Relaxed crystal structures

YOsCl (P4/nmm), relaxed in PBE:
{"group": "P4/nmm", "origin": 2, "cell": {"a": 3.637, "c": 10.738}, "sites": [["Y", "2c", 0.25, 0.25, 0.2173], ["Os", "2a", 0.75, 0.25, 0], ["Cl", "2c", 0.25, 0.25, 0.6564]]}

LaIrSi (P4/nmm), relaxed in PBE:
{"group": "P4/nmm", "origin": 2, "cell": {"a": 4.107, "c": 7.783}, "sites": [["La", "2c", 0.25, 0.25, 0.3164], ["Ir", "2a", 0.75, 0.25, 0], ["Si", "2c", 0.25, 0.25, 0.8273]]}

LaOsP (P4/nmm), no spin, relaxed in PBE:
{"group": "P4/nmm", "origin": 2, "cell": {"a": 4.052, "c": 8.196}, "sites": [["La", "2c", 0.25, 0.25, 0.2996], ["Os", "2a", 0.75, 0.25, 0], ["P", "2c", 0.25, 0.25, 0.8461]]}

LaIrB (P4/nmm), relaxed in PBE:
{"group": "P4/nmm", "origin": 2, "cell": {"a": 3.887, "c": 8.093}, "sites": [["La", "2c", 0.25, 0.25, 0.3014], ["Ir", "2a", 0.75, 0.25, 0], ["B", "2c", 0.25, 0.25, 0.8759]]}

LaReSi (P4/nmm), no spin, relaxed in PBE:
{"group": "P4/nmm", "origin": 2, "cell": {"a": 4.116, "c": 7.655}, "sites": [["La", "2c", 0.25, 0.25, 0.3337], ["Re", "2a", 0.75, 0.25, 0], ["Si", "2c", 0.25, 0.25, 0.814]]}

LaRuP (P4/nmm), relaxed in PBE:
{"group": "P4/nmm", "origin": 2, "cell": {"a": 4.03, "c": 8.193}, "sites": [["La", "2c", 0.25, 0.25, 0.2996], ["Ru", "2a", 0.75, 0.25, 0], ["P", "2c", 0.25, 0.25, 0.8472]]}
